Relaxed structures from a DFT study of an O vacancy near the interface of amorphous Hf0.5Zr0.5O2 on amorphous SiO2

They can include metastable forms and reference structures, such as a clean host or a free molecule. Learned potentials proposed many of the starting structures, and made any amorphous part.

A periodic cell (Hf40O299Si70Zr40, charge +1, net moment 1 μB), relaxed in HSE06:
449
Lattice="11 11 0 -11 11 0 0 0 24.4819" pbc="T T T"
Hf -2.976 7.367 0.149
O -3.973 14.712 0.066
O 7.058 14.721 0.089
Hf -2.99 18.382 0.117
Si -3.02 13.397 0.195
Si 8.007 13.403 0.201
Zr -7.714 10.774 0.264
Zr 3.283 10.775 0.27
O 0.733 8.713 0.455
O 0.761 19.708 0.47
O 1.195 3.29 0.569
O 1.176 14.302 0.57
Hf -6.681 7.611 0.93
Hf 4.305 7.604 0.931
O 7.041 12.29 0.947
O -3.976 12.283 0.958
O -1.684 2.826 1.097
O -1.711 13.831 1.088
Zr -0.401 15.681 1.145
Zr -0.379 4.677 1.172
O -4.765 8.007 1.24
O 6.22 8.014 1.206
Hf -0.216 10.313 1.274
O -9.425 11.277 1.3
O 1.578 11.264 1.315
Hf -0.212 21.319 1.256
O -1.967 8.752 1.401
O -1.966 19.765 1.365
O -2.292 5.877 1.513
Zr -3.723 10.114 1.5
Zr 7.276 10.132 1.479
O -2.312 16.9 1.504
O -7.607 9.274 1.93
O 3.417 9.284 1.927
O -7.032 11.893 1.908
O 3.967 11.901 1.911
O -1.933 11.175 1.99
O 9.077 11.178 1.988
Zr -8.779 13.132 2.1
Zr 2.214 13.131 2.094
O 0.65 5.916 2.333
O 0.64 16.918 2.3
O 3.429 6.712 2.517
O -6.786 14.377 2.539
O 4.21 14.387 2.533
O 3.434 17.715 2.507
Hf -5.329 12.96 2.743
Hf 5.671 12.972 2.727
O 5.854 10.832 2.942
O 0.218 20.124 2.94
O 0.231 1.606 3.019
O 0.226 9.107 2.955
O -5.157 10.817 2.954
O 0.217 12.594 3.008
O -3.616 14.033 3.001
O 7.395 14.026 3
Hf -1.721 1.931 3.114
Hf -1.732 12.929 3.106
O -1.175 4.167 3.246
Hf -3.107 4.994 3.213
O -1.189 15.172 3.222
Hf -3.116 16.003 3.198
Hf 1.67 7.655 3.307
O -3.44 9.168 3.321
O 7.548 9.158 3.285
Hf 1.671 18.671 3.271
Zr -1.645 8.297 3.433
O 1.65 14.571 3.449
Zr -1.651 19.299 3.383
O 1.671 3.581 3.452
Zr -7.287 10.481 3.548
Zr 3.719 10.488 3.546
O -5.035 5.507 3.644
O -5.042 16.515 3.649
Zr 3.966 5.049 3.7
Zr 3.975 16.063 3.695
O -8.441 12.044 3.969
O 2.555 12.048 3.969
O -2.653 6.677 4.337
Zr 0.383 16.04 4.341
O -2.659 17.687 4.324
Zr 0.388 5.031 4.38
O -2.785 11.629 4.383
O 8.219 11.626 4.375
O -0.055 18.163 4.434
O -0.056 7.143 4.476
O -8.269 8.794 4.551
O 2.745 8.798 4.556
O 2.196 17.023 4.647
O 2.207 6.021 4.673
O -5.635 12.703 4.685
O 5.354 12.718 4.664
Zr -4.302 10.14 4.879
Zr 6.711 10.131 4.859
Hf 1.134 2.039 5.019
Hf 1.125 13.041 5.009
O -0.998 2.385 5.224
O 4.715 10.183 5.239
O -1.001 13.387 5.211
O -1.711 9.094 5.34
O -6.303 10.179 5.251
O -1.73 20.113 5.293
O 3.908 3.915 5.397
O -3.366 4.444 5.434
O 3.864 14.913 5.384
O -3.372 15.453 5.439
O -4.828 8.203 5.491
O 6.184 8.207 5.499
O 4.503 6.329 5.644
O 4.499 17.314 5.63
Zr -4.453 6.255 5.688
O -10.707 11.218 5.671
O 0.294 11.224 5.675
Zr -4.453 17.264 5.677
O 1.282 3.914 5.874
O 1.239 14.919 5.873
O -0.831 16.357 6.011
O -0.821 5.332 6.076
Zr -1.78 11.426 6.12
Zr 9.214 11.409 6.11
Hf -6.851 8.383 6.192
Hf 4.153 8.398 6.203
Zr -1.171 18.362 6.227
Zr -1.164 7.34 6.29
Hf -6.532 13.215 6.405
Hf 4.453 13.221 6.375
Zr -1.957 3.674 6.599
Zr -1.941 14.693 6.575
Hf 2.731 16.173 6.634
Hf 2.775 5.185 6.653
O -3.671 10.704 6.727
O 7.318 10.696 6.713
O -8.556 12.649 6.663
O 2.432 12.671 6.66
O -2.948 6.766 7.11
O -2.916 17.788 7.121
O 0.484 8.078 7.197
Zr -10.115 10.138 7.194
Zr 0.888 10.124 7.193
O -2.594 12.895 7.231
O 8.387 12.872 7.213
O 0.429 19.086 7.24
O -8.193 9.698 7.407
O 2.828 9.724 7.373
O 3.179 7.037 7.536
O 3.142 18.024 7.483
O -6.095 11.569 7.596
O 4.888 11.583 7.578
O 5.91 13.915 7.631
O -5.073 13.892 7.677
O 9.861 10.342 7.781
O -1.124 10.38 7.79
O 3.446 3.699 8.006
O -5.898 8.731 7.954
O 5.107 8.754 7.967
O 3.421 14.729 8.005
O 0.052 3.043 8.114
O 1.266 5.534 8.084
O 1.196 16.56 8.097
O -5.173 5.781 8.206
O 0.071 14.039 8.195
O -5.198 16.76 8.21
Zr -4.207 11.995 8.295
Zr 6.764 12.015 8.268
O -2.182 4.264 8.534
O -2.095 15.365 8.468
Zr 1.859 2.25 8.572
Zr 1.867 13.248 8.572
O -10.06 11.428 8.72
O 1.007 11.409 8.724
Hf 1.713 18.442 8.843
Hf 1.669 7.434 8.863
Hf -3.197 6.039 9.017
Hf -6.948 10.347 9.018
Hf 4.024 10.351 9.002
Hf -3.252 17.007 8.994
Zr -0.155 4.643 9.301
O -1.204 6.509 9.34
Hf -5.885 14.998 9.34
Hf 5.128 15.027 9.304
Hf -6.052 7.383 9.423
Hf 4.896 7.371 9.407
Zr -0.155 15.643 9.378
O 6.08 10.471 9.642
O -7.648 12.271 9.592
O 3.381 12.295 9.592
O -7.779 8.503 9.723
O 3.187 8.514 9.719
O 0.428 8.932 9.689
O -4.904 10.438 9.654
O -2.566 12.107 9.734
O 8.436 12.12 9.702
Zr -0.823 10.79 9.784
Zr 10.107 10.83 9.765
O -1.371 17.417 9.777
O 0.459 19.918 9.754
O -4.033 7.615 9.885
O 6.94 7.582 9.904
O 3.821 5.784 10.035
O 3.816 16.807 10.01
O 5.991 13.226 10.1
O -5.036 13.192 10.157
O -4.063 15.569 10.246
O -4.096 4.629 10.264
O 1.412 3.563 10.375
O 1.412 14.602 10.448
O 1.101 6.285 10.565
O 1.131 17.326 10.557
O 9.08 9.266 10.749
Hf -3.034 13.835 10.73
Hf 7.981 13.91 10.652
O -1.911 9.303 10.752
O -1.155 3.7 10.958
Zr -0.579 7.675 11.006
Zr 7.043 9.391 11.028
O -1.179 14.665 11.014
Zr -0.517 18.747 11.005
O -0.119 0.933 11.135
Zr -3.916 9.384 11.078
O -0.096 11.963 11.133
O -7.003 14.631 11.108
O 4.021 14.655 11.087
O -7.078 10.575 11.342
O -5.861 8.316 11.38
O 5.124 8.336 11.353
O 3.899 10.588 11.35
Hf 2.605 5.075 11.535
Hf -6.81 12.658 11.497
Hf 4.202 12.679 11.476
Hf 2.639 16.1 11.511
Hf 0.281 2.643 11.961
O -2.024 6.66 12.025
Hf 0.305 13.64 12.019
O 7.36 10.874 12.244
Si -6.81 9.29 12.281
Si 4.184 9.301 12.277
O -3.689 10.898 12.28
O -8.639 12.861 12.438
O 2.403 12.911 12.464
O 7.878 13.412 12.511
O -3.174 13.422 12.599
O 0.383 7.892 12.68
O 0.23 18.575 12.788
O 7.321 8.175 13.048
O -5.595 12.554 13.032
O 5.457 12.555 12.969
O 1.029 4.356 13.053
O 3.484 5.889 13.117
O -3.732 8.223 13.106
O -8.108 8.705 13.054
O 2.96 8.676 13.12
Si 7.015 12.179 13.126
O 3.485 16.913 13.106
Si -4.037 12.177 13.197
O 0.954 15.347 13.177
Si -2.592 7.083 13.45
O -5.806 9.72 13.51
O 5.244 9.715 13.47
Si -2.55 18.088 13.523
O 0.283 1.921 13.829
Si -9.208 12.395 13.918
O 0.342 12.855 13.871
O -9.175 10.813 14.041
Si 1.877 12.409 13.951
O 2.04 10.84 14.081
Si 0.081 7.623 14.232
Si 6.182 8.64 14.204
O -3.237 16.785 14.161
O -1.347 4.19 14.339
O -3.271 5.899 14.302
Si -4.839 8.673 14.262
O -1.517 7.828 14.415
Si -8.72 9.344 14.43
Si 0.044 18.493 14.381
Si 0.248 4.581 14.505
Si 4.336 6.024 14.47
O -5.647 7.316 14.536
O 5.413 7.263 14.45
Si 2.346 9.337 14.483
Si 4.324 17.046 14.472
O -1.37 15.088 14.564
O -1.552 18.797 14.579
O -3.588 11.895 14.72
O 7.431 11.895 14.659
Si 0.228 15.491 14.655
O -5.962 15.578 14.717
O 5.086 15.627 14.682
O 0.448 6.156 14.751
O 1.002 8.659 15.044
O -8.257 13.069 15.008
O 2.807 13.124 15.037
O 0.369 17.065 14.998
O 0.997 19.588 15.035
Si -2.573 4.776 15.243
Si -2.653 15.751 15.302
O 7.067 9.346 15.35
O -3.959 9.383 15.42
O -7.624 9.361 15.602
O 3.42 9.288 15.688
O -3.757 3.822 15.827
Si 7.62 10.828 15.831
O 3.456 17.273 15.839
O 0.707 3.887 15.885
O 3.553 6.336 15.869
Si -3.292 10.828 15.873
O -3.833 14.784 15.858
O 0.726 14.779 16.012
Si 5.63 14.926 16.042
Si -5.452 14.853 16.081
O -1.722 10.886 16.308
O 5 13.464 16.336
O 9.144 10.902 16.382
O -6.111 13.396 16.37
O -1.83 5.415 16.523
Si -7.665 12.955 16.503
Si 3.473 12.977 16.498
O -2.124 16.63 16.545
O 0.235 1.464 16.919
O 0.405 12.33 17.019
Si -7.625 9.932 17.112
O 6.704 11.209 17.095
O -7.985 11.49 17.075
O 3.285 11.488 17.051
Si 0.849 2.962 17.195
Si 3.396 9.904 17.181
O -4.021 11.248 17.242
Si 4.31 6.21 17.306
Si 0.974 13.847 17.299
O -5.986 15.742 17.34
O 5.076 15.823 17.291
Si 4.156 17.166 17.304
O 2.447 2.911 17.464
O 5.582 7.197 17.488
O 2.578 13.863 17.517
O -5.805 7.36 17.633
Si -0.941 11.586 17.557
Si 9.965 11.675 17.553
O -6.159 9.888 17.677
O 4.769 9.635 17.932
O -8.556 9.012 18.046
Si -2.131 5.705 18.073
O 2.321 9.131 18.105
Si -2.046 16.725 18.148
O -3.498 6.487 18.182
Si -4.796 10.343 18.307
Si 6.164 10.302 18.295
O -1.776 12.746 18.348
O 9.103 12.812 18.349
O 3.026 17.388 18.444
O 0.105 3.49 18.542
O 3.253 6.61 18.456
O 7.099 9.023 18.627
O -0.708 17.507 18.586
O -0.941 6.594 18.66
Si -4.606 7.475 18.709
O -4.014 8.979 18.691
O -0.645 10.482 18.705
O 10.375 10.603 18.694
O 0.265 14.348 18.67
Si 6.518 7.514 18.768
O -2.178 15.26 18.781
O -3.254 17.526 18.777
O -2.34 4.337 18.893
Si 2.625 18.82 19.133
Si -1.351 3.108 19.168
Si 2.581 7.918 19.162
Si -1.244 14.032 19.184
O -5.044 11.206 19.628
O 6.003 11.231 19.582
O 1.191 7.475 19.762
O 1.242 18.622 19.874
Si -0.353 7.207 20.016
Si -0.296 18.227 19.971
O -5.053 7.05 20.212
O 5.781 7.249 20.177
Si -1.105 10.189 20.232
Si 9.908 10.203 20.195
O -7.299 8.31 20.256
O -1.105 19.596 20.29
O 3.501 8.435 20.407
O -1.075 8.594 20.435
O -2.591 10.73 20.55
O 8.436 10.753 20.557
O -1.347 2.867 20.783
Si -3.996 11.475 20.807
Si 7.023 11.487 20.788
O -1.343 13.841 20.8
O -3.806 13.06 20.912
O 7.198 13.072 20.925
O -0.541 6.147 21.232
Si -6.249 7.515 21.202
Si 4.627 7.611 21.234
O -0.089 10.946 21.249
O -0.534 17.184 21.195
O -0.06 21.896 21.241
Si -2.657 2.849 21.748
Si -2.664 13.834 21.743
O 3.9 6.295 21.829
O 3.946 17.266 21.833
O -3.212 4.317 22.11
O 6.311 10.947 22.12
O -3.216 15.305 22.093
O -4.677 10.954 22.163
O -5.601 8.485 22.35
O 5.333 8.51 22.404
O 1.015 1.875 22.7
O 1.035 7.534 22.664
Si -10.551 11.34 22.698
Si 0.437 11.359 22.709
O 1.011 12.891 22.705
Si -0.348 17.616 22.747
O 1.036 18.52 22.679
Si -0.334 6.607 22.772
O -5.812 15.243 22.777
O 5.199 15.219 22.82
O 2.593 4.12 22.91
O 2.597 15.126 22.921
Si 3.866 5.158 22.994
O -9.258 10.29 23.038
O 1.73 10.302 23.034
Si 3.883 16.146 23.014
Si -4.891 9.714 23.135
Si 6.089 9.742 23.133
O -2.482 13.056 23.172
O 8.541 13.071 23.174
Si -4.319 15.632 23.241
O -1.586 18.483 23.247
Si -4.309 4.635 23.266
O -1.578 7.46 23.279
Si 1.964 2.815 23.64
Si 1.586 8.699 23.599
Si 1.956 13.827 23.649
O -4.208 17.165 23.639
Si 1.601 19.684 23.605
O -4.215 6.169 23.662
O -0.191 5.39 23.842
O -0.233 16.387 23.808
O -3.52 9.335 23.915
O 7.466 9.353 23.897
O 10.441 11.036 23.89
O -0.558 11.055 23.913
O -7.825 8.618 23.988
O 3.156 8.631 24.002
O -7.921 12.811 24.264
O 3.06 12.824 24.29
O 3.929 5.934 24.405
O -5.767 10.244 24.412
O 5.24 10.306 24.41
O 3.937 16.935 24.415

A periodic cell (Hf40O299Si70Zr40), relaxed in HSE06:
449
Lattice="11 11 0 -11 11 0 0 0 24.4819" pbc="T T T"
O -3.959 14.712 0.066
O 7.056 14.718 0.08
Hf -2.987 18.38 0.13
Hf -2.979 7.367 0.153
Si -3.001 13.4 0.19
Si 8.003 13.4 0.202
Zr -7.706 10.77 0.267
Zr 3.289 10.776 0.274
O 0.745 8.71 0.462
O 0.76 19.713 0.483
O 1.188 3.287 0.567
O 1.185 14.307 0.577
Hf -6.685 7.601 0.941
Hf 4.305 7.603 0.931
O -3.959 12.282 0.941
O 7.037 12.287 0.947
O -1.691 2.824 1.102
O -1.698 13.831 1.092
Zr -0.389 4.671 1.174
O -4.77 8.004 1.23
O 6.22 8.017 1.208
Zr -0.399 15.683 1.155
Hf -0.212 10.31 1.277
O -9.414 11.269 1.305
O 1.577 11.266 1.313
Hf -0.208 21.326 1.283
O -1.962 8.754 1.396
O -1.965 19.76 1.374
O -2.303 5.883 1.526
Zr -3.714 10.122 1.497
Zr 7.276 10.129 1.485
O -2.309 16.902 1.523
O -7.582 9.281 1.927
O 3.428 9.288 1.921
O -7.026 11.897 1.909
O 3.968 11.898 1.917
O -1.926 11.175 1.992
O 9.066 11.173 1.99
Zr -8.782 13.127 2.099
Zr 2.216 13.13 2.106
O 0.643 5.909 2.328
O 0.639 16.915 2.311
O 3.427 6.713 2.514
O -6.791 14.381 2.541
O 4.207 14.381 2.54
O 3.426 17.712 2.516
Hf -5.329 12.964 2.742
Hf 5.668 12.966 2.744
O -5.143 10.822 2.95
O 0.216 1.572 3.006
O 0.222 9.101 2.957
O 5.857 10.827 2.95
O 0.223 12.595 3.016
O -3.611 14.028 3.004
O 7.388 14.024 3.005
O 0.213 20.115 2.954
Hf -1.73 1.924 3.121
Hf -1.727 12.928 3.116
O -1.186 4.162 3.245
Hf -3.119 4.994 3.231
O -1.183 15.166 3.232
Hf -3.112 15.999 3.225
Hf 1.663 7.645 3.308
O 7.545 9.144 3.289
O -3.445 9.153 3.309
Hf 1.665 18.66 3.292
O 1.637 3.559 3.447
Zr -1.649 8.285 3.428
Zr -1.656 19.284 3.396
O 1.662 14.573 3.457
Zr -7.278 10.483 3.55
Zr 3.721 10.482 3.552
Zr 3.977 5.056 3.706
O -5.049 5.502 3.662
Zr 3.96 16.05 3.71
O -5.037 16.508 3.661
O -8.447 12.039 3.964
O 2.553 12.04 3.973
O -2.655 6.672 4.349
O -2.651 17.677 4.346
Zr 0.378 5.022 4.38
O -2.78 11.619 4.38
O 8.215 11.615 4.38
Zr 0.383 16.03 4.363
O -0.062 7.136 4.472
O 2.744 8.792 4.546
O -0.058 18.151 4.45
O -8.268 8.798 4.551
O 2.199 6.011 4.662
O -5.65 12.704 4.675
O 5.344 12.716 4.677
O 2.193 17.023 4.66
Zr -4.294 10.12 4.878
Zr 6.714 10.109 4.871
Hf 1.127 2.029 5.017
Hf 1.131 13.033 5.027
O -1.002 2.378 5.219
O -6.291 10.172 5.245
O 4.72 10.169 5.24
O -0.996 13.38 5.219
O -1.724 9.09 5.331
O -1.736 20.101 5.303
O 3.891 3.905 5.386
O -3.372 4.439 5.441
O 3.874 14.915 5.399
O -3.362 15.443 5.448
O -4.831 8.189 5.497
O 6.181 8.184 5.503
O 4.494 6.312 5.641
Zr -4.47 6.243 5.715
O -10.71 11.208 5.667
O 0.299 11.213 5.688
Zr -4.458 17.241 5.719
O 4.482 17.317 5.655
O 1.271 3.908 5.869
O 1.253 14.916 5.875
O -0.828 16.344 6.043
O -0.83 5.327 6.074
Zr -1.778 11.408 6.118
Zr 9.214 11.399 6.117
Hf -6.861 8.385 6.208
Hf 4.146 8.387 6.203
Zr -1.17 18.352 6.249
Zr -1.176 7.332 6.287
Hf -6.542 13.211 6.402
Hf 4.456 13.22 6.401
Zr -1.962 3.661 6.605
Hf 2.763 5.174 6.649
Zr -1.937 14.675 6.603
O -3.675 10.689 6.723
O 7.322 10.677 6.722
O -8.565 12.646 6.656
O 2.436 12.668 6.67
Hf 2.738 16.182 6.66
O -2.954 6.763 7.119
O -2.917 17.771 7.129
O 0.472 8.069 7.193
Zr -10.106 10.127 7.19
Zr 0.885 10.114 7.213
O -2.603 12.874 7.217
O 8.38 12.862 7.21
O 0.444 19.082 7.231
O -8.176 9.719 7.384
O 2.824 9.722 7.372
O 3.151 7.034 7.508
O 3.134 18.036 7.52
O -6.098 11.568 7.588
O 4.89 11.571 7.583
O -5.076 13.893 7.659
O 5.914 13.902 7.658
O 9.871 10.344 7.782
O -1.137 10.364 7.791
O 3.441 3.691 7.993
O -5.9 8.734 7.962
O 5.101 8.736 7.958
O 3.425 14.72 8.014
O 0.047 3.032 8.107
O 1.259 5.521 8.084
O 1.206 16.55 8.092
O -5.181 5.771 8.203
O 0.061 14.036 8.152
O -5.185 16.759 8.18
Zr -4.214 11.994 8.288
Zr 6.77 11.986 8.29
O -2.181 4.263 8.528
O -2.146 15.291 8.514
Zr 1.853 2.238 8.573
Zr 1.86 13.243 8.589
O -10.03 11.407 8.721
O 0.981 11.415 8.732
Hf 1.668 7.424 8.857
Hf 1.667 18.435 8.888
Hf -3.207 6.03 9.025
Hf -6.955 10.344 9.015
Hf 4.038 10.341 9.015
Hf -3.234 17.013 9.014
Zr -0.163 4.632 9.3
O -1.212 6.498 9.346
Hf -5.884 15.004 9.321
Hf 5.122 15.015 9.327
Hf -6.083 7.371 9.421
Hf 4.903 7.369 9.413
Zr -0.155 15.629 9.36
O 6.07 10.449 9.648
O -7.634 12.277 9.585
O 3.372 12.275 9.596
O -1.306 17.427 9.621
O -7.804 8.509 9.721
O 3.185 8.504 9.705
O 0.428 8.926 9.677
O -4.906 10.445 9.652
O -2.563 12.118 9.718
O 8.436 12.107 9.704
Zr -0.844 10.793 9.784
Zr 10.135 10.768 9.779
O 0.413 19.9 9.759
O -4.055 7.601 9.885
O 6.935 7.586 9.885
O 3.812 5.778 10.003
O 3.814 16.792 10.031
O -5.026 13.202 10.134
O 5.979 13.21 10.125
O -4.093 4.61 10.262
O -4.092 15.594 10.257
O 1.412 3.554 10.366
O 1.407 14.562 10.422
O 1.099 6.279 10.562
O 1.108 17.267 10.565
O -1.919 9.288 10.735
O 9.072 9.264 10.749
Hf -3.02 13.87 10.69
Hf 7.982 13.882 10.66
O -1.154 3.682 10.957
Zr -0.577 7.671 11
O -1.166 14.682 11.011
O -0.115 0.925 11.127
Zr -3.927 9.374 11.068
Zr 7.066 9.365 11.072
O -0.116 11.954 11.143
O -6.995 14.636 11.095
O 4.005 14.637 11.1
Zr -0.576 18.662 11.08
O -7.077 10.582 11.342
O -5.872 8.322 11.371
O 5.107 8.314 11.351
O 3.906 10.575 11.368
Hf 2.608 5.073 11.523
Hf -6.791 12.664 11.482
Hf 4.205 12.661 11.488
Hf 2.618 16.08 11.54
Hf 0.291 2.627 11.954
O -2.016 6.646 12.02
Hf 0.294 13.634 12.018
O 7.348 10.912 12.216
Si -6.806 9.3 12.284
Si 4.204 9.289 12.297
O -3.664 10.885 12.266
O -8.62 12.874 12.426
O 2.393 12.889 12.461
O 7.862 13.433 12.529
O -3.14 13.412 12.553
O 0.383 7.89 12.678
O 0.425 18.63 12.74
O 1.03 4.348 13.05
O 7.323 8.201 12.991
O -5.563 12.557 13.005
O 5.445 12.561 12.998
O 3.481 5.911 13.088
O -3.725 8.211 13.095
O -8.077 8.708 13.08
O 2.967 8.683 13.138
Si 7.007 12.187 13.134
O 1.002 15.352 13.142
O 3.502 16.91 13.104
Si -4.005 12.178 13.166
Si -2.433 18.063 13.208
Si -2.587 7.07 13.443
O -5.78 9.728 13.498
O 5.273 9.694 13.478
O 0.31 1.912 13.827
Si -9.171 12.413 13.914
O 0.334 12.868 13.872
Si 1.864 12.404 13.951
O -3.2 16.848 14.042
O -9.09 10.839 14.057
O 1.995 10.834 14.096
Si 0.085 7.611 14.229
Si 6.248 8.609 14.18
O -3.266 5.884 14.293
Si -4.825 8.673 14.251
Si 0.058 18.538 14.308
O -1.344 4.172 14.353
Si 4.344 6.04 14.439
O 5.431 7.258 14.442
O -1.515 7.816 14.411
Si -8.707 9.348 14.444
O -1.532 18.797 14.416
Si 0.252 4.566 14.504
O -5.633 7.318 14.531
Si 2.341 9.337 14.494
O -1.34 15.148 14.5
Si 4.335 17.05 14.47
Si 0.251 15.547 14.615
O 0.445 6.142 14.747
O -3.562 11.899 14.693
O 7.453 11.884 14.654
O -5.984 15.58 14.672
O 5.092 15.629 14.691
O 0.426 17.112 14.938
O -8.228 13.12 14.992
O 2.807 13.112 15.031
O 0.981 19.637 15.03
O 1.006 8.637 15.052
Si -2.573 4.769 15.246
Si -2.64 15.853 15.191
O 7.099 9.331 15.348
O -3.944 9.384 15.407
O -7.612 9.338 15.626
O 3.412 9.314 15.701
O -3.758 3.82 15.84
O 3.552 6.35 15.838
Si 7.643 10.808 15.82
O -3.806 14.86 15.774
O 3.47 17.282 15.838
O 0.713 3.88 15.89
Si -3.292 10.836 15.856
O 0.737 14.819 15.972
Si -5.416 14.89 16.029
Si 5.628 14.926 16.051
O -1.729 10.891 16.317
O -6.068 13.431 16.346
O 4.99 13.468 16.345
O 9.166 10.901 16.383
O -1.839 5.428 16.522
Si -7.621 12.986 16.479
Si 3.459 12.986 16.499
O -2.103 16.681 16.479
O 0.268 1.453 16.928
O -7.929 11.511 17.034
O 0.387 12.369 16.988
Si -7.619 9.944 17.118
O 6.725 11.205 17.081
O 3.255 11.508 17.076
Si 0.878 2.953 17.197
Si 3.388 9.923 17.193
O -4.055 11.255 17.207
Si 4.313 6.23 17.272
Si 0.961 13.887 17.262
O -5.949 15.779 17.292
O 5.077 15.827 17.3
Si 4.173 17.182 17.3
O 2.479 2.918 17.456
O 5.557 7.244 17.481
Si -0.939 11.609 17.548
O 2.563 13.892 17.498
O -5.765 7.361 17.609
Si 9.988 11.667 17.553
O -6.173 9.872 17.735
O 4.763 9.674 17.944
Si -2.111 5.706 18.079
O -8.575 9.055 18.063
O 2.324 9.131 18.114
Si -2.05 16.745 18.079
O -3.472 6.488 18.235
Si 6.17 10.321 18.289
Si -4.79 10.351 18.3
O -1.785 12.754 18.346
O 9.13 12.809 18.349
O 3.249 6.6 18.43
O 3.048 17.43 18.438
O 0.139 3.477 18.551
O 7.09 9.038 18.643
O 0.246 14.385 18.631
O -0.715 17.504 18.577
O -0.909 6.59 18.652
Si -4.59 7.491 18.708
O -3.99 8.992 18.674
O -0.614 10.512 18.696
O 10.394 10.6 18.701
O -2.201 15.276 18.71
O -3.258 17.543 18.716
Si 6.514 7.525 18.753
O -2.306 4.332 18.891
Si -1.261 14.066 19.148
Si 2.616 18.849 19.133
Si -1.322 3.101 19.17
Si 2.595 7.907 19.154
O -5.014 11.224 19.619
O 6.019 11.265 19.568
O 1.214 7.461 19.777
O 1.234 18.616 19.865
Si -0.335 7.209 20.012
Si -0.305 18.219 19.962
O -5.067 7.083 20.205
O 5.801 7.229 20.171
Si -1.079 10.203 20.218
Si 9.914 10.197 20.197
O -7.321 8.332 20.271
O -1.111 19.59 20.287
O 3.525 8.42 20.393
O -1.05 8.607 20.411
O -2.564 10.743 20.54
O 8.445 10.758 20.552
O -1.329 2.862 20.787
Si -3.969 11.484 20.801
Si 7.034 11.493 20.782
O -1.348 13.894 20.77
O -3.791 13.07 20.915
O 7.211 13.076 20.933
O -0.546 6.158 21.232
Si -6.261 7.534 21.202
Si 4.646 7.598 21.227
O -0.07 10.954 21.247
O -0.534 17.183 21.195
O -0.059 21.882 21.255
Si -2.653 13.86 21.734
Si -2.639 2.849 21.751
O 3.913 6.286 21.826
O 3.946 17.275 21.833
O -3.195 4.317 22.108
O 6.319 10.937 22.107
O -3.222 15.323 22.09
O -4.65 10.954 22.152
O -5.606 8.497 22.351
O 5.347 8.501 22.397
O 1.017 1.869 22.701
O 1.033 7.533 22.67
Si -10.55 11.333 22.71
Si 0.444 11.36 22.714
O 1.014 12.893 22.715
Si -0.351 17.615 22.748
O 1.03 18.523 22.688
Si -0.341 6.612 22.776
O -5.812 15.237 22.79
O 5.208 15.225 22.8
O 2.592 4.116 22.909
O 2.605 15.125 22.92
Si 3.866 5.154 22.996
O -9.254 10.286 23.047
O 1.735 10.301 23.038
Si 3.89 16.148 23.008
Si -4.884 9.722 23.131
Si 6.097 9.738 23.127
O -2.451 13.083 23.162
O 8.552 13.07 23.177
Si -4.319 15.636 23.248
O -1.594 18.476 23.247
Si -4.3 4.634 23.256
O -1.581 7.471 23.28
Si 1.962 2.812 23.642
Si 1.592 8.697 23.603
Si 1.599 19.683 23.618
O -4.206 6.168 23.652
Si 1.963 13.829 23.656
O -4.216 17.166 23.655
O -0.206 5.391 23.843
O -0.235 16.388 23.814
O -3.519 9.336 23.916
O 7.469 9.351 23.9
O -0.556 11.046 23.911
O 10.449 11.036 23.909
O -7.826 8.61 23.998
O 3.163 8.628 23.998
O -7.923 12.812 24.27
O 3.068 12.825 24.292
O 3.921 5.933 24.404
O -5.761 10.267 24.398
O 5.24 10.308 24.395
O 3.946 16.927 24.415
